Relaxed point defects in Er2Se3O9 (P-1)

Each is one defect in a periodic cell, named by the atoms that it adds and removes. Nearby atoms may have rearranged, and its site needn't be the most stable one. Unless it was free, the lattice is the bulk crystal's, which may come from another functional.

Er in place of one O atom (Er13O53Se18, charge +2, atomic moments summing to 0.8 μB), loosely relaxed in r2SCAN:
84
Lattice="-0.213 -5.5647 8.1822 -0.6731 9.0971 8.1659 -10.2007 -7.3125 -0.0011" pbc="T T T"
O -3.423 -3.062 0.972
Er -5.665 -2.846 1.251
O -8.119 -5.061 1.51
Se -0.585 -1.375 1.583
O -0.232 0.056 2.466
O -3.483 0.565 2.733
O -6.881 -2.577 2.927
O -4.672 -4.454 3.214
Se -3.807 -0.959 3.304
Er -7.103 -4.683 3.589
O -9.259 -4.73 3.728
O -1.494 2.927 3.672
O -2.538 -1.253 4.415
O -8.226 -8.116 4.483
O -4.982 -0.735 4.523
Se -3.54 -4.525 4.596
Er -7.183 -1.094 4.692
Er -0.268 -1.052 4.757
Se -10.508 -4.616 4.901
O -3.791 -6.071 5.174
O -10.297 -10.559 5.306
O -0.553 1.105 5.334
O -6.807 -3.222 5.418
O -3.719 1.659 5.641
O -7.101 -5.645 5.769
Er -7.119 -7.771 6.423
Er -10.554 -0.518 6.426
Er -3.72 -0.545 6.459
Se -3.298 3.082 6.493
Se -6.511 -4.3 6.714
O -8.379 -0.871 6.727
O -9.271 -8.033 6.806
O -1.536 -0.996 6.768
O -5.887 -0.576 6.955
O -3.865 -2.622 7.108
O -0.548 4.802 7.217
O -4.942 -7.579 7.277
O -4.444 3.206 7.747
O -6.836 -9.5 7.752
O -0.669 -4.176 7.799
O -7.716 -3.981 7.834
Se -0.407 -0.261 7.811
Se -7.288 -0.065 7.787
Se -3.392 -7.374 7.947
Se -10.589 -3.637 8.43
Se -3.777 -3.646 8.428
O -7.085 -6.788 8.544
O -10.319 0.313 8.516
O -3.302 0.3 8.544
Se -7.369 3.679 8.713
O -10.407 -8.608 9.111
O -7.268 -1.055 9.15
O -5.121 -3.141 9.399
O -1.776 4.062 9.391
O -2.631 -2.942 9.488
Se -8.329 -6.281 9.637
O -9.54 -2.941 9.585
Se -4.519 0.435 9.69
Er -3.843 3.855 9.773
Er -0.425 -3.319 9.88
Er -7.33 -3.058 9.892
O -4.068 1.826 10.635
O -7.468 -5.298 10.722
O -10.631 -5.067 10.98
O -4.09 -0.609 10.993
O -7.24 2.281 11.042
O -0.735 6.668 11.006
Er -3.914 -2.828 11.485
Se -7.593 0.728 11.549
Se -0.767 0.683 11.495
Er -10.77 -2.86 11.575
O -6.098 -2.912 11.823
O -2.835 4.372 11.755
O -8.55 -2.537 11.925
O -9.687 -6.867 12.633
O -1.938 0.948 12.732
O -6.424 0.575 12.848
Er -4.148 0.809 12.866
Se -7.287 -2.85 13.074
O -7.55 -4.443 13.454
O -4.07 -1.402 13.462
O -10.758 -3.917 13.87
Se -10.388 -2.47 14.746
O -3.058 1.007 14.972

Er in place of one O atom (Er13O53Se18, charge +4, atomic moments summing to 0.8 μB), loosely relaxed in r2SCAN:
84
Lattice="-0.213 -5.5647 8.1822 -0.6731 9.0971 8.1659 -10.2007 -7.3125 -0.0011" pbc="T T T"
O -3.518 -2.945 1.013
O -8.131 -5.03 1.285
O -5.682 -4.825 1.441
Se -0.504 -1.252 1.523
O -3.337 -0.295 2.178
O -0.206 0.15 2.482
O -7.346 -2.658 2.987
Se -3.511 -1.54 3.344
Er -6.924 -4.87 3.429
O -9.13 -4.819 3.721
O -1.386 2.967 3.669
O -4.689 -4.543 3.781
O -5.074 -0.947 3.872
O -8.172 -8.106 4.567
O -2.502 -0.955 4.574
Er -10.36 -8.212 4.785
Er -7.181 -1.177 4.833
Se -3.372 -4.653 4.901
Se -10.362 -4.54 4.885
O -10.255 -10.426 5.286
O -0.507 1.238 5.439
O -6.979 -3.292 5.532
O -3.761 1.698 5.527
O -6.85 -5.77 5.743
Er -6.821 -7.949 6.429
Se -3.343 3.117 6.433
Er -10.358 -0.3 6.469
Er -3.495 -0.348 6.509
Se -6.292 -4.409 6.618
O -5.765 -0.496 6.694
O -1.338 -0.868 6.833
O -8.251 -0.884 6.868
O -9.044 -7.82 6.951
O -3.792 -2.386 7.2
O -1.071 5.251 7.298
Se -7.049 0.029 7.701
O -4.463 3.224 7.685
O -0.76 -4.019 7.762
Se -10.429 -7.416 7.879
Se -3.912 -7.425 7.937
O -7.252 -4.369 8.071
O -5.532 -6.758 8.256
Se -3.414 -3.586 8.278
Se -0.758 3.959 8.33
O -3.132 0.477 8.539
Se -7.464 3.624 8.47
O -10.098 0.498 8.577
O -6.857 -0.962 9.064
O -10.322 -8.508 9.174
O -4.842 -3.494 9.342
O -9.723 -2.758 9.381
O -2.486 -2.869 9.515
O -1.972 4.169 9.488
Er -7.619 -2.818 9.614
Se -4.427 0.595 9.605
Er -10.51 -10.572 9.893
Er -4.17 4.07 9.856
Se -8.177 -7.216 9.956
Er -5.656 -5.399 9.969
O -4.043 1.908 10.644
O -7.694 -5.727 10.729
O -4.1 -0.585 10.841
O -7.379 2.127 10.852
O -0.765 6.783 10.998
O -10.693 -4.945 11.125
O -6.114 -3.404 11.397
Er -3.779 -2.673 11.395
Se -7.731 0.621 11.476
Er -10.874 -2.762 11.552
Se -0.799 0.815 11.641
O -8.489 -2.565 11.729
O -2.882 4.423 11.805
O -6.433 0.463 12.617
O -9.659 -6.76 12.745
Se -7.183 -3.009 12.778
Er -4.192 0.773 12.767
O -1.939 1.014 12.946
O -7.66 -4.497 13.338
O -4.062 -1.418 13.313
O -4.167 2.85 13.562
O -10.809 -3.779 13.861
Se -10.43 -2.34 14.75
O -5.138 0.696 14.829
O -7.687 -0.79 15.439

Er in place of one O atom (Er13O53Se18, charge -2, atomic moments summing to 0.7 μB), loosely relaxed in r2SCAN:
84
Lattice="-0.213 -5.5647 8.1822 -0.6731 9.0971 8.1659 -10.2007 -7.3125 -0.0011" pbc="T T T"
Se -6.728 -5.094 0.487
O -4.225 -3.066 1.256
O -8.203 -5.13 1.434
Se -0.585 -1.344 1.589
O -0.209 0.089 2.481
O -3.66 0.491 2.773
O -7.023 -2.619 3.018
Se -3.589 -1.05 3.402
Er -7.105 -4.66 3.504
O -4.816 -4.713 3.498
O -9.321 -4.546 3.662
O -1.575 2.719 3.674
O -8.116 -8.238 4.462
O -4.852 -1.041 4.562
O -2.362 -0.979 4.582
Er -7.13 -1.254 4.706
Er -10.318 -8.267 4.826
Se -3.639 -4.583 4.757
Se -0.332 2.794 4.867
O -7.168 1.062 5.319
O -10.293 -10.509 5.362
O -6.85 -3.322 5.388
O -0.311 1.225 5.429
O -7.135 -5.719 5.524
O -3.807 1.58 5.714
Er -6.767 -7.758 6.349
Er -10.568 -0.549 6.362
Er -3.651 -0.571 6.55
Se -3.345 3.005 6.545
Se -6.459 -4.53 6.651
O -9.124 -8.052 6.785
O -8.353 -0.939 6.761
O -1.411 -0.788 6.819
O -5.829 -0.677 7.01
O -3.732 -2.64 7.169
O -0.579 4.748 7.183
O -7.645 -3.999 7.719
O -6.176 -6.275 7.764
O -0.744 -4.197 7.804
O -4.505 3.237 7.761
Se -10.367 -7.536 7.86
Se -7.249 -0.228 7.856
O -6.989 -8.968 8.157
Se -3.807 -3.741 8.426
Se -0.637 3.764 8.527
O -10.287 0.293 8.565
O -3.317 0.37 8.564
O -10.415 -8.687 9.065
O -7.245 -1.28 9.167
O -5.145 -3.215 9.378
O -2.014 4.391 9.391
O -2.665 -3.082 9.532
Er -6.25 -7.4 9.558
O -9.718 -2.835 9.599
Se -8.724 -5.973 9.701
Se -4.514 0.484 9.749
Er -7.466 -3.372 9.803
Er -4.158 4.069 9.841
Er -0.441 -3.323 9.886
O -7.173 -5.519 10.656
O -4.083 1.879 10.651
O -7.321 2.201 10.859
O -4.02 -0.629 10.964
O -1.004 2.43 11.148
O -0.785 6.735 11.066
Se -7.554 0.661 11.431
Se -0.603 0.8 11.382
Er -3.985 -2.849 11.452
Er -0.727 4.523 11.611
O -6.178 -2.895 11.745
O -3.001 4.616 11.79
O -8.666 -2.816 11.897
O -9.576 -6.522 12.616
O -6.297 0.553 12.632
O -1.795 0.565 12.702
Se -7.349 -2.923 13.014
Er -3.974 0.765 12.96
O -4.01 -1.516 13.443
O -4.249 2.949 13.466
O -10.802 -3.889 13.879
Se -10.428 -2.474 14.786
O -5.199 0.719 14.906
O -2.756 1.225 14.876
Se -4.075 1.323 16.089

Er in place of one O atom (Er13O53Se18, charge -4, atomic moments summing to 0.8 μB), loosely relaxed in r2SCAN:
84
Lattice="-0.213 -5.5647 8.1822 -0.6731 9.0971 8.1659 -10.2007 -7.3125 -0.0011" pbc="T T T"
Se -6.648 -5.086 0.485
O -3.955 -3.048 1.101
O -8.127 -5.023 1.438
Se -0.814 -1.294 1.64
O -0.236 0.139 2.394
O -3.334 0.574 2.782
O -6.632 -2.609 3.128
Se -3.847 -0.984 3.235
O -4.658 -4.785 3.51
Er -6.987 -4.631 3.516
O -9.226 -4.601 3.627
O -1.472 2.957 3.66
O -8.251 -8.186 4.42
O -2.456 -1.075 4.608
O -4.946 -0.764 4.586
Se -3.464 -4.601 4.754
Se -10.425 -4.516 4.849
Er -7.154 -1.271 4.788
Er -0.302 -1.005 4.827
O -0.365 1.201 5.323
O -10.2 -10.552 5.375
O -7.118 -5.726 5.462
O -6.976 -3.338 5.463
O -3.545 1.699 5.702
Er -6.962 -7.768 6.316
Er -3.651 -0.435 6.398
Se -3.198 3.319 6.442
O -2.612 5.506 6.544
Er -0.675 6.483 6.462
Se -6.573 -4.584 6.729
O -9.211 -8.017 6.799
O -8.479 -0.9 6.835
O -1.468 -0.922 6.811
O -5.944 -0.628 6.925
O -3.833 -2.538 7.147
O -10.446 -2.834 7.229
O -6.595 -6.231 7.744
O -4.302 3.319 7.747
Se -10.503 -7.456 7.801
O -0.678 -4.113 7.827
O -7.769 -4.003 7.792
Se -7.32 -0.197 7.855
Se -3.761 -7.373 8.046
O -6.84 -8.975 8.148
Se -3.747 -3.635 8.394
O -10.669 0.208 8.498
O -3.294 0.321 8.539
Se -10.64 -3.734 8.604
O -10.442 -8.494 9.132
O -7.205 -1.25 9.173
O -5.109 -3.249 9.385
O -1.827 4.273 9.41
Er -6.177 -7.3 9.548
O -2.621 -2.93 9.492
O -9.564 -2.929 9.673
Se -4.482 0.478 9.719
Se -8.761 -6.485 9.817
Er -7.373 -3.343 9.832
Er -3.966 4.04 9.798
Er -0.399 -3.221 9.862
O -4.041 1.913 10.546
O -7.358 -5.489 10.563
O -7.331 2.212 10.879
O -4.021 -0.603 10.975
O -0.873 6.765 11.045
O -10.733 -4.803 11.193
Se -7.669 0.672 11.422
Er -3.909 -2.902 11.5
Se -0.661 0.849 11.462
Er -10.805 -2.74 11.621
O -6.106 -3.134 11.761
O -2.847 4.534 11.766
O -8.53 -2.551 11.959
O -6.443 0.469 12.638
O -1.944 1.053 12.658
O -9.751 -6.832 12.761
Se -7.244 -2.942 13.046
Er -4.046 0.647 13.08
O -4.329 -1.574 13.322
O -7.611 -4.498 13.476
O -4.04 2.97 13.574
O -10.908 -3.954 13.94
Se -10.396 -2.572 14.787
O -5.356 1.084 14.865

Er in place of one Se atom (Er13O54Se17, charge -1), loosely relaxed in r2SCAN:
84
Lattice="-0.213 -5.5647 8.1822 -0.6731 9.0971 8.1659 -10.2007 -7.3125 -0.0011" pbc="T T T"
O -8.167 -4.903 1.246
O -3.481 -2.801 1.155
O -5.674 -4.769 1.389
Se -0.624 -1.263 1.599
O -0.186 0.141 2.479
O -6.969 -2.335 2.849
O -6.828 -6.757 2.868
Er -3.945 -1.302 3.017
Er -6.939 -4.58 3.375
O -9.152 -4.706 3.585
O -1.426 2.902 3.631
O -4.607 -4.219 3.677
O -2.445 -1.338 4.483
O -8.274 -8.144 4.64
O -5.122 -0.944 4.674
Se -10.366 -4.556 4.805
Se -3.332 -4.564 4.824
Er -0.388 -1.002 4.809
Er -7.164 -0.924 4.905
O -10.229 -10.542 5.298
O -7.138 -3.211 5.32
O -0.395 1.198 5.351
O -3.74 1.616 5.632
O -6.908 -5.678 5.669
Er -3.704 -0.655 6.281
Er -6.985 -7.818 6.536
Er -10.671 -0.504 6.497
Se -3.288 3.017 6.51
Se -6.562 -4.243 6.569
O -1.41 -0.87 6.843
O -8.479 -0.742 6.838
O -9.115 -7.775 7.123
O -3.835 -2.663 7.073
O -6 -0.637 7.052
O -0.563 4.745 7.144
O -4.441 3.215 7.741
O -7.742 -4.161 7.771
O -0.725 -4.127 7.759
Se -3.625 -7.406 7.899
Se -10.567 -7.413 7.957
Se -7.335 -0.097 7.959
Se -3.813 -3.655 8.438
Se -0.572 3.66 8.415
O -3.361 0.312 8.505
O -10.34 0.397 8.544
Se -7.508 3.684 8.457
O -6.536 -6.938 8.618
O -10.491 -8.491 9.245
O -7.403 -1.178 9.24
O -5.186 -3.047 9.299
O -1.917 4.205 9.346
O -2.654 -2.858 9.43
O -9.626 -3.011 9.516
Se -4.538 0.445 9.692
Se -7.755 -6.843 9.794
Er -7.377 -3.253 9.829
Er -0.465 -3.245 9.83
Er -4.124 4.039 9.801
O -4.166 1.899 10.589
O -7.407 -5.412 10.675
O -3.802 -4.94 10.666
O -10.784 -4.995 10.977
O -4.062 -0.585 10.997
O -0.768 6.734 10.983
Er -3.897 -2.995 11.425
Er -10.83 -2.803 11.494
Se -0.82 0.758 11.538
Se -7.779 0.775 11.559
O -6.122 -2.963 11.745
O -2.848 4.346 11.723
O -8.587 -2.632 11.83
O -9.727 -6.716 12.668
O -6.476 0.588 12.693
O -2.006 0.958 12.786
Er -4.219 0.741 12.927
Se -7.293 -2.747 12.983
O -4.354 2.952 13.426
O -4.002 -1.449 13.474
O -7.544 -4.277 13.593
O -10.899 -3.918 13.836
Se -10.431 -2.518 14.723
O -5.396 0.931 15.002
O -2.915 1.135 15.25
O -7.735 -0.782 15.376

Se in place of one O atom (Er12O53Se19, charge +2), loosely relaxed in r2SCAN:
84
Lattice="-0.213 -5.5647 8.1822 -0.6731 9.0971 8.1659 -10.2007 -7.3125 -0.0011" pbc="T T T"
Se -6.563 -4.846 0.347
O -7.969 -4.836 1.294
Se -0.665 -1.329 1.599
Se -5.579 -2.836 1.669
O -0.259 0.105 2.452
O -7.289 -2.374 2.564
O -3.509 0.524 2.771
Se -3.723 -1.025 3.332
Er -6.997 -4.656 3.548
O -9.16 -4.779 3.61
O -4.598 -4.773 3.629
O -1.411 2.952 3.656
O -8.237 -7.955 4.447
O -2.503 -1.179 4.528
O -4.992 -0.876 4.489
Se -3.36 -4.69 4.845
Se -10.374 -4.576 4.836
Er -0.253 -1.017 4.79
Er -7.21 -0.833 4.829
O -6.951 -3.083 5.239
O -10.192 -10.542 5.323
O -0.459 1.178 5.347
O -6.963 -5.533 5.692
O -3.68 1.598 5.692
Er -7.109 -7.676 6.388
Er -3.724 -0.565 6.484
Er -10.643 -0.518 6.492
Se -6.51 -4.09 6.58
Se -3.271 3.01 6.579
O -9.279 -8.005 6.783
O -1.532 -0.907 6.801
O -8.434 -0.723 6.781
O -5.959 -0.568 6.903
O -7.195 -9.807 7.038
O -10.675 -2.568 7.194
O -3.835 -2.618 7.159
O -7.703 -3.86 7.716
O -0.639 -4.14 7.79
Se -0.371 -0.194 7.815
Se -3.617 -7.608 7.888
Se -7.288 -0.039 7.865
O -4.389 3.086 7.853
O -7.393 -6.635 8.387
Se -3.754 -3.687 8.443
Se -10.643 -3.651 8.455
O -3.346 0.229 8.594
O -10.382 0.319 8.553
O -10.39 -8.559 9.111
O -4.325 5.781 9.082
O -7.248 -1.111 9.15
O -5.102 -3.203 9.4
O -1.802 4.18 9.4
O -2.613 -2.991 9.522
O -9.535 -3.002 9.587
Se -8.272 -6.558 9.794
Er -0.421 -3.277 9.838
Se -4.524 0.358 9.778
Er -7.318 -3.135 9.86
Er -3.835 3.792 9.932
O -7.513 -5.349 10.719
O -4.062 1.745 10.713
O -7.306 2.419 10.938
O -0.598 2.299 11.02
O -0.811 6.716 11.027
O -4.063 -0.697 11.053
Se -7.684 0.858 11.431
Er -3.86 -2.886 11.533
Se -0.817 0.725 11.539
Er -10.749 -2.816 11.578
O -6.06 -2.984 11.777
O -2.764 4.313 11.84
O -8.5 -2.494 11.867
O -9.67 -6.75 12.629
O -6.467 0.618 12.636
O -1.966 0.864 12.815
Se -7.223 -2.708 13.016
Er -4.197 0.696 12.98
O -4.079 -1.495 13.539
O -7.542 -4.254 13.566
O -4.095 2.866 13.648
O -10.797 -3.926 13.866
Se -10.348 -2.512 14.748
O -5.527 1.04 14.977
O -2.989 0.872 15.188

Se in place of one O atom (Er12O53Se19, charge +4), loosely relaxed in r2SCAN:
84
Lattice="-0.213 -5.5647 8.1822 -0.6731 9.0971 8.1659 -10.2007 -7.3125 -0.0011" pbc="T T T"
O -3.488 -2.84 1.07
O -8.195 -5.082 1.287
O -5.735 -4.693 1.362
Se -0.686 -1.16 1.585
O -0.289 0.25 2.501
O -3.961 0 2.602
O -7.339 -2.455 2.982
Er -6.943 -4.719 3.381
Se -3.716 -1.567 3.585
O -9.141 -4.804 3.708
O -4.706 -4.437 3.697
O -1.381 3.091 3.695
O -8.2 -8.232 4.444
O -2.483 -0.918 4.512
O -4.952 -1.29 4.678
Er -10.382 -8.124 4.76
Se -3.405 -4.565 4.826
Se -10.342 -4.468 4.904
Er -7.262 -1.143 4.964
O -0.158 -3.094 5.294
O -3.55 -6.115 5.401
O -7.172 -3.338 5.395
O -0.556 1.314 5.426
O -3.743 1.711 5.602
O -6.887 -5.814 5.694
Er -6.973 -8.009 6.323
Er -10.664 -0.47 6.52
Se -9.965 -11.44 6.568
Se -6.537 -4.39 6.586
Er -3.662 -0.362 6.553
Se -3.332 3.107 6.57
O -9.167 -7.804 6.779
O -8.402 -0.831 6.922
O -1.441 -0.805 6.864
O -5.883 -0.566 6.914
O -0.624 4.779 7.114
O -3.606 -2.497 7.225
O -4.53 3.242 7.735
Se -10.457 -7.361 7.825
O -1.064 -3.843 7.809
Se -3.568 -7.441 7.874
O -7.675 -4.405 7.853
Se -7.201 -0.142 7.929
Se -3.006 -3.732 8.098
Se -0.633 3.739 8.421
Se -7.511 3.633 8.464
O -10.382 0.521 8.553
O -3.333 0.457 8.578
O -10.166 -8.448 9.119
O -6.981 -1.306 9.131
O -5.273 -3.916 9.265
O -1.964 4.268 9.367
Se -5.448 -5.546 9.538
O -9.683 -2.828 9.475
O -2.648 -3.094 9.622
Se -8.086 -7.056 9.834
Er -7.569 -3.189 9.802
Se -4.519 0.566 9.776
Er -4.181 4.11 9.819
Er -10.535 -10.447 9.994
O -6.942 -5.534 10.476
O -4.11 1.949 10.696
O -7.344 2.241 10.931
O -4.003 -0.558 10.994
O -0.88 6.859 11.006
O -10.691 -4.852 11.056
Se -7.638 0.676 11.412
Se -0.713 0.882 11.549
Er -0.694 4.62 11.458
O -6.076 -2.948 11.616
Er -3.851 -2.662 11.604
O -2.9 4.469 11.745
O -8.578 -2.626 11.827
O -6.41 0.471 12.626
O -9.675 -6.59 12.761
O -1.936 1.013 12.761
Se -7.245 -2.886 12.914
Er -4.14 0.833 12.975
O -7.445 -4.494 13.282
O -4.013 -1.383 13.48
O -0.81 3.535 13.943
O -5.482 1.057 15.021
O -2.949 1.027 15.131
O -7.884 -0.853 15.37

Se in place of one O atom (Er12O53Se19, charge +6), loosely relaxed in r2SCAN:
84
Lattice="-0.213 -5.5647 8.1822 -0.6731 9.0971 8.1659 -10.2007 -7.3125 -0.0011" pbc="T T T"
Se -6.831 -5.07 0.264
O -3.55 -2.969 1.016
O -8.206 -5.391 1.137
O -5.723 -4.987 1.492
Se -0.711 -1.242 1.539
O -0.264 0.137 2.53
O -3.966 -0.007 2.621
O -7.305 -2.694 2.699
O -6.855 -6.876 3.09
Se -3.736 -1.604 3.519
Er -6.816 -4.772 3.577
O -4.627 -4.378 3.732
O -9.08 -4.972 3.794
O -1.265 3.088 3.764
O -8.213 -8.531 4.543
O -2.503 -1.014 4.505
O -4.987 -1.376 4.615
Er -0.21 -0.978 4.621
Er -7.27 -0.976 4.759
Se -3.339 -4.667 4.859
Se -10.193 -4.291 4.897
O -7.276 -3.204 5.323
O -0.262 -3.126 5.305
O -0.588 1.466 5.623
O -3.756 1.661 5.593
O -6.682 -5.585 5.791
Er -6.855 -7.708 6.16
Er -10.679 -0.507 6.471
Er -3.756 -0.416 6.495
Se -9.978 -11.46 6.566
Se -6.559 -4.043 6.635
Se -3.343 3.047 6.587
O -9.087 -7.435 6.717
O -1.37 -0.593 6.729
O -8.44 -0.744 6.753
O -5.942 -0.613 6.801
O -0.618 4.722 7.062
Se -10.51 -6.729 7.254
O -3.473 -2.482 7.302
O -4.572 3.241 7.709
O -7.741 -4.217 7.821
Se -7.247 -0.103 7.802
Se -3.62 -7.536 7.851
O -1.009 -3.886 7.861
O -7.308 -8.806 8.192
Se -3.004 -3.763 8.179
Se -0.582 3.744 8.421
O -10.396 0.425 8.542
O -3.398 0.418 8.513
O -7.099 -1.252 9.023
O -5.279 -3.891 9.319
O -1.945 4.211 9.349
O -9.77 -8.505 9.464
Se -8.269 -7.795 9.454
O -9.686 -2.772 9.478
Se -5.609 -5.499 9.702
O -2.58 -3.167 9.708
Se -4.538 0.467 9.76
Er -4.107 4.01 9.829
Er -7.56 -3.12 9.857
Er -10.51 -10.586 10.037
O -6.951 -5.359 10.708
O -4.141 1.863 10.671
O -10.534 -4.913 10.982
O -3.944 -0.636 10.966
O -0.959 6.759 10.972
Se -7.68 0.577 11.444
Er -10.884 -2.775 11.461
Se -0.777 0.856 11.461
Er -3.89 -2.731 11.627
O -6.097 -2.778 11.691
O -2.858 4.275 11.766
O -8.606 -2.559 11.854
O -9.699 -6.803 12.589
O -6.409 0.361 12.604
O -1.928 1.101 12.717
Er -4.112 0.755 12.944
Se -7.284 -2.759 12.964
O -7.455 -4.354 13.396
O -3.928 -1.434 13.475
O -4.347 2.888 13.535
O -0.815 3.508 13.961
O -5.495 0.916 14.955
O -2.961 0.991 15.122

Se in place of one O atom (Er12O53Se19, charge -2), loosely relaxed in r2SCAN:
84
Lattice="-0.213 -5.5647 8.1822 -0.6731 9.0971 8.1659 -10.2007 -7.3125 -0.0011" pbc="T T T"
O -3.319 -2.942 1.003
O -8.172 -4.974 1.182
O -5.678 -4.681 1.357
Se -0.658 -1.331 1.615
O -0.241 0.094 2.505
O -7.382 -2.349 2.893
O -3.454 0.592 2.865
Se -3.827 -0.976 3.316
Er -6.933 -4.501 3.352
O -9.146 -4.771 3.561
O -4.631 -4.372 3.65
O -1.397 2.956 3.66
O -8.212 -8.133 4.543
O -2.549 -1.232 4.487
O -5.022 -0.776 4.548
Se -10.317 -4.556 4.805
Se -3.359 -4.541 4.813
Er -0.24 -0.993 4.789
Er -7.268 -0.942 4.884
O -6.988 -3.149 5.231
O -10.247 -10.538 5.308
O -3.594 -6.107 5.342
O -0.408 1.198 5.333
O -6.994 -5.617 5.553
O -3.702 1.598 5.719
Er -6.87 -7.734 6.471
Se -6.542 -4.25 6.544
Er -3.732 -0.575 6.485
Er -0.523 6.753 6.483
Se -3.287 3.034 6.557
O -1.483 -0.837 6.763
O -9.186 -7.932 6.857
O -8.451 -0.785 6.878
O -5.951 -0.661 6.994
O -7.07 -9.779 7.199
O -3.802 -2.635 7.157
O -0.523 4.681 7.166
O -7.823 -3.937 7.606
Se -10.518 -7.478 7.834
O -0.719 -4.167 7.759
O -4.46 3.216 7.757
Se -3.573 -7.433 7.879
Se -7.289 -0.222 8
Se -7.464 3.741 8.405
Se -3.769 -3.685 8.47
O -3.388 0.311 8.55
Se -0.518 3.617 8.45
Se -5.939 -6.203 8.626
O -10.366 0.339 8.578
O -10.468 -8.593 9.087
O -7.264 -1.363 9.221
O -5.064 -3.075 9.425
O -1.863 4.148 9.387
O -9.566 -3.052 9.545
O -2.597 -2.977 9.533
Er -7.321 -3.513 9.79
Er -0.407 -3.309 9.831
Se -4.548 0.5 9.763
Er -4.114 4.117 9.818
Se -8.537 -6.763 10.158
O -4.121 1.934 10.591
O -7.878 -5.369 11.012
O -4.043 -0.556 11.031
O -0.609 2.281 11.004
O -7.454 2.373 10.954
O -0.798 6.703 11.031
Er -10.802 -2.886 11.513
Er -3.878 -2.799 11.48
Se -0.676 0.67 11.51
Se -7.674 0.81 11.492
O -2.836 4.393 11.747
O -6.085 -3.081 11.753
O -8.551 -2.624 11.851
O -6.406 0.672 12.663
O -9.737 -6.768 12.843
O -1.939 0.949 12.761
Se -7.259 -2.771 12.985
Er -4.069 0.778 13.044
O -4.011 -1.497 13.454
O -7.522 -4.269 13.674
O -10.851 -3.922 13.838
Se -10.415 -2.517 14.724
O -5.344 0.905 14.933
O -2.9 0.968 15.084

Se in place of one O atom (Er12O53Se19, charge -4), loosely relaxed in r2SCAN:
84
Lattice="-0.213 -5.5647 8.1822 -0.6731 9.0971 8.1659 -10.2007 -7.3125 -0.0011" pbc="T T T"
O -8.161 -4.873 1.147
O -3.333 -2.944 1.072
O -5.637 -4.709 1.308
Se -0.651 -1.266 1.596
O -0.22 0.165 2.467
O -3.399 0.557 2.817
Er -6.854 -4.291 3.349
O -6.326 -2.349 3.271
Se -3.899 -0.967 3.36
O -9.132 -4.61 3.495
O -1.394 2.993 3.641
O -4.611 -4.647 3.689
O -8.207 -8.128 4.539
O -2.566 -1.278 4.477
Er -7.191 -1.035 4.65
O -4.948 -0.501 4.642
Se -3.342 -4.588 4.841
Se -10.279 -4.461 4.765
Er -0.234 -0.938 4.782
O -10.216 -10.5 5.316
O -0.307 1.27 5.269
O -7.458 -3.203 5.359
O -7.004 -5.618 5.576
O -3.579 1.603 5.746
Er -10.685 -0.584 6.434
Er -6.864 -7.695 6.481
Er -3.699 -0.587 6.508
Se -6.768 -4.214 6.582
Se -3.225 3.056 6.571
O -1.466 -0.786 6.688
O -8.434 -0.807 6.829
O -9.188 -7.852 6.855
O -5.897 -0.698 7.044
O -7.045 -9.778 7.159
O -3.787 -2.676 7.15
O -0.494 4.685 7.194
O -8.031 -4.112 7.713
Se -10.529 -7.346 7.803
O -0.698 -4.106 7.763
O -4.396 3.178 7.781
Se -3.555 -7.459 7.924
Se -7.287 -0.283 7.968
Se -7.47 3.758 8.39
Se -10.712 -3.685 8.485
Se -3.772 -3.716 8.473
Se -5.912 -6.119 8.634
O -3.359 0.277 8.588
O -10.37 0.374 8.551
O -10.56 -8.491 9.042
O -7.292 -1.447 9.18
O -5.057 -3.094 9.434
O -1.878 4.181 9.386
O -2.598 -2.98 9.531
O -9.592 -3.016 9.597
Er -7.36 -3.606 9.81
Er -0.392 -3.204 9.811
Se -4.536 0.472 9.785
Er -4.101 4.09 9.848
Se -8.771 -6.743 9.987
O -4.088 1.898 10.617
O -7.943 -5.411 10.946
O -7.49 2.366 10.884
O -0.794 6.769 11.019
O -4.063 -0.594 11.055
O -0.746 2.387 11.149
Se -0.675 0.722 11.434
Er -10.789 -2.833 11.539
Er -3.864 -2.848 11.481
Se -7.652 0.833 11.492
O -6.067 -3.118 11.747
O -2.817 4.452 11.768
O -8.537 -2.618 11.892
O -6.382 0.759 12.679
O -9.741 -6.769 12.761
O -1.95 0.865 12.816
Se -7.224 -2.804 12.998
Er -4.045 0.754 13.075
O -4.025 -1.519 13.47
O -4.058 2.956 13.611
O -7.496 -4.304 13.658
O -10.849 -3.893 13.867
Se -10.396 -2.487 14.731
O -5.324 0.887 14.971
O -2.886 0.913 15.163
